Relaxed crystal structures

Li2CrN2 (Ibam), relaxed in r2SCAN:
{"group": "Ibam", "cell": {"a": 4.859, "b": 8.526, "c": 4.954}, "sites": [["Cr", "4a", 0, 0, 0.25], ["Li", "8g", 0, 0.3076, 0.25], ["N", "8j", 0.1864, 0.1187, 0]]}

Li2CrN2 (Pna21), relaxed in r2SCAN:
{"group": "Pna2_1", "cell": {"a": 5.497, "b": 6.689, "c": 5.374}, "sites": [["Cr", "4a", 0.0462, 0.1222, 0], ["Li", "4a", 0.0557, 0.5777, 0.7742], ["Li", "4a", 0.2651, 0.2654, 0.5821], ["N", "4a", 0.0594, 0.1105, 0.3484], ["N", "4a", 0.1275, 0.6538, 0.4119]]}

Li2CrN2 (P21/c), relaxed in r2SCAN:
{"group": "P2_1/c", "cell": {"a": 5.972, "b": 6.419, "c": 5.673, "beta": 109.55}, "sites": [["Cr", "4e", 0.1482, 0.8631, 0.1095], ["Li", "4e", 0.1542, 0.4153, 0.1584], ["Li", "4e", 0.3967, 0.3386, 0.8974], ["N", "4e", 0.8093, 0.8706, -0.0151], ["N", "4e", 0.7601, 0.3538, 0.0482]]}

Li2VN2 (Ibam), relaxed in r2SCAN:
{"group": "Ibam", "cell": {"a": 4.891, "b": 8.678, "c": 5.053}, "sites": [["V", "4a", 0, 0, 0.25], ["Li", "8g", 0, 0.3061, 0.25], ["N", "8j", 0.1882, 0.1198, 0]]}

NaBe2N2 (I4/mcm), relaxed in r2SCAN:
{"group": "I4/mcm", "cell": {"a": 5.547, "c": 6.806}, "sites": [["Na", "4a", 0, 0, 0.25], ["Be", "8h", 0.1295, 0.6295, 0], ["N", "8h", 0.3336, 0.8336, 0]]}
